Relaxed crystal structures

Ag2CdGeS4 (Pc), relaxed in HSE06:
{"group": "Pn", "cell": {"a": 8.109, "b": 6.933, "c": 6.648, "beta": 89.76}, "sites": [["Ag", "2a", 0.25, 0.1775, 0], ["Cd", "2a", 0.7602, 0.1821, -0.0086], ["Ag", "2a", 0.0027, 0.3506, 0.4847], ["Ge", "2a", 0.0055, 0.68, 0.9871], ["S", "2a", 0.0062, 0.3784, 0.872], ["S", "2a", 0.0047, 0.6858, 0.3215], ["S", "2a", 0.2331, 0.825, 0.8749], ["S", "2a", 0.7771, 0.828, 0.8814]]}

Cu2ZnSiS4 (Pc), relaxed in HSE06:
{"group": "Pn", "cell": {"a": 7.453, "b": 6.415, "c": 6.146, "beta": 89.94}, "sites": [["Cu", "2a", 0.25, 0.1719, 0], ["Zn", "2a", 0.7546, 0.1754, 0.9945], ["Cu", "2a", 0.0004, 0.3479, 0.4946], ["Si", "2a", 0.0019, 0.6742, 0.9908], ["S", "2a", 0.0051, 0.3612, 0.8718], ["S", "2a", -0.0011, 0.6779, 0.3391], ["S", "2a", 0.2392, 0.8277, 0.8775], ["S", "2a", 0.7643, 0.8263, 0.8753]]}

Cu3SiS4 (Pmn21), relaxed in HSE06:
{"group": "Pmn2_1", "cell": {"a": 7.272, "b": 6.372, "c": 6.168}, "sites": [["Cu", "4b", 0.2489, 0.1739, 0], ["Cu", "2a", 0, 0.3464, 0.4991], ["Si", "2a", 0, 0.6715, 0.9934], ["S", "2a", 0, 0.3542, 0.8729], ["S", "2a", 0, 0.6733, 0.342], ["S", "4b", 0.2387, 0.828, 0.876]]}
